Relaxed surfaces of MgBi2O6 (P42/mnm)

Miller indices refer to the conventional cell with roughly a = 4.8 Å, c = 9.7 Å. A slab's termination, or an adsorbate's site, needn't be the most stable one. Unless it was free, the lattice is the bulk crystal's, which may come from another functional.

A (110) slab with H added as an adsorbate (12 Bi, 1 H, 6 Mg and 36 O atoms, net moment 1 μB), relaxed in r2SCAN with the first 18 atoms held:
55
Lattice="6.849 0 0 0 9.7615 0 0 0 24.0002" pbc="T T F"
O 6.84 0.004 5.883
O 6.842 3.266 6.029
O 6.84 6.504 6.027
O 2.099 4.885 7.084
O 4.735 4.885 7.088
O 2.156 8.163 7.149
O 2.151 1.606 7.159
O 4.68 1.608 7.156
Bi 6.843 1.644 7.173
Mg 6.841 4.886 7.23
Bi 6.843 8.125 7.173
O 4.685 8.162 7.166
Mg 3.421 0.004 7.401
Bi 3.416 3.229 7.392
Bi 3.418 6.542 7.394
O 6.844 0.004 8.578
O 6.844 3.233 8.669
O 6.847 6.536 8.669
O 3.425 0.006 9.399
O 3.424 3.284 9.438
O 3.421 6.486 9.439
Mg 6.846 0.004 10.703
Bi 0 3.261 10.744
O 1.367 4.884 10.743
Bi 0.001 6.509 10.744
O 1.338 1.591 10.774
Bi 3.421 1.627 10.76
O 5.505 1.595 10.784
Mg 3.421 4.885 10.791
O 5.479 4.886 10.761
Bi 3.423 8.145 10.757
O 1.338 8.177 10.771
O 5.506 8.176 10.784
O 3.411 0.004 12.095
O 3.413 3.257 12.095
O 3.411 6.515 12.091
O 0.021 3.268 12.833
O 0.018 6.505 12.833
O 0.014 0.003 13.018
Mg 3.444 0.005 14.065
Bi 3.427 3.214 14.162
Bi 3.432 6.56 14.155
O 4.73 1.546 14.32
Bi 0.005 1.71 14.278
Bi 0.009 8.062 14.279
O 4.733 8.222 14.314
O 2.139 1.534 14.393
Mg 0.008 4.889 14.352
O 2.105 4.897 14.41
O 4.756 4.891 14.402
O 2.147 8.236 14.403
O 0.014 3.232 15.529
O 6.847 6.544 15.533
O 6.773 0.004 15.745
H 0.651 0.002 16.382

A (110) slab with H added as an adsorbate (12 Bi, 1 H, 6 Mg and 36 O atoms, net moment 1 μB), relaxed in r2SCAN with the first 18 atoms held:
55
Lattice="6.849 0 0 0 9.7615 0 0 0 24.0002" pbc="T T F"
O 6.84 0.004 5.883
O 6.842 3.266 6.029
O 6.84 6.504 6.027
O 2.099 4.885 7.084
O 4.735 4.885 7.088
O 2.156 8.163 7.149
O 2.151 1.606 7.159
O 4.68 1.608 7.156
Bi 6.843 1.644 7.173
Mg 6.841 4.886 7.23
Bi 6.843 8.125 7.173
O 4.685 8.162 7.166
Mg 3.421 0.004 7.401
Bi 3.416 3.229 7.392
Bi 3.418 6.542 7.394
O 6.844 0.004 8.578
O 6.844 3.233 8.669
O 6.847 6.536 8.669
O 3.422 3.29 9.429
O 3.419 6.482 9.438
O 3.424 9.727 9.396
Mg 6.846 0.01 10.714
O 1.348 1.591 10.697
Bi 3.419 1.606 10.724
O 5.49 1.595 10.715
Bi 6.846 6.505 10.749
Bi 6.848 3.246 10.75
O 1.358 4.891 10.777
Mg 3.421 4.881 10.778
O 5.483 4.89 10.784
Bi 3.42 8.124 10.781
O 1.332 8.158 10.791
O 5.508 8.159 10.8
O 3.409 3.243 12.047
O 3.41 0.004 12.093
O 3.411 6.485 12.093
O 0.012 0.089 12.85
O 0.019 3.212 12.83
O 0.004 6.516 12.895
Bi 3.416 3.178 14.091
Mg 3.42 9.749 14.08
Bi 3.442 6.512 14.171
Bi 0.002 8.2 14.172
O 4.693 1.561 14.33
Bi 6.845 1.647 14.337
Mg 0.004 4.805 14.263
O 4.765 4.755 14.341
O 2.109 8.196 14.349
O 4.746 8.211 14.271
O 2.149 1.559 14.356
O 2.094 4.772 14.4
O 0 3.228 15.527
O 6.764 6.501 15.487
O 6.842 9.714 15.583
H 0.241 6.659 16.378

A (110) slab (12 Bi, 6 Mg and 36 O atoms), relaxed in r2SCAN with the first 18 atoms held:
54
Lattice="6.849 0 0 0 9.7615 0 0 0 24.0002" pbc="T T F"
O 6.84 0.004 5.883
O 6.842 3.266 6.029
O 6.84 6.504 6.027
O 2.099 4.885 7.084
O 4.735 4.885 7.088
O 2.156 8.163 7.149
O 2.151 1.606 7.159
O 4.68 1.608 7.156
Bi 6.843 1.644 7.173
Mg 6.841 4.886 7.23
Bi 6.843 8.125 7.173
O 4.685 8.162 7.166
Mg 3.421 0.004 7.401
Bi 3.416 3.229 7.392
Bi 3.418 6.542 7.394
O 6.844 0.004 8.578
O 6.844 3.233 8.669
O 6.847 6.536 8.669
O 3.418 0.004 9.392
O 3.419 3.281 9.431
O 3.415 6.488 9.432
Mg 6.843 0.004 10.75
O 1.346 1.594 10.749
Bi 3.418 1.618 10.75
O 5.489 1.595 10.749
Bi 6.843 3.26 10.75
O 1.363 4.884 10.749
Mg 3.418 4.884 10.749
O 5.473 4.886 10.748
Bi 6.844 6.51 10.749
O 1.347 8.174 10.749
O 5.49 8.175 10.749
Bi 3.419 8.151 10.75
O 3.416 0.004 12.107
O 3.419 3.282 12.067
O 3.414 6.487 12.067
O 6.842 3.234 12.83
O 6.845 6.535 12.829
O 6.844 0.003 12.921
Mg 3.416 0.003 14.097
Bi 3.417 3.227 14.106
Bi 3.417 6.54 14.106
O 2.15 1.608 14.34
O 4.679 1.605 14.339
Bi 6.842 1.643 14.326
Mg 6.842 4.883 14.268
Bi 6.841 8.124 14.326
O 2.155 8.161 14.349
O 4.684 8.161 14.33
O 2.1 4.884 14.413
O 4.735 4.884 14.413
O 6.837 3.264 15.471
O 6.84 6.503 15.47
O 6.84 0.003 15.616
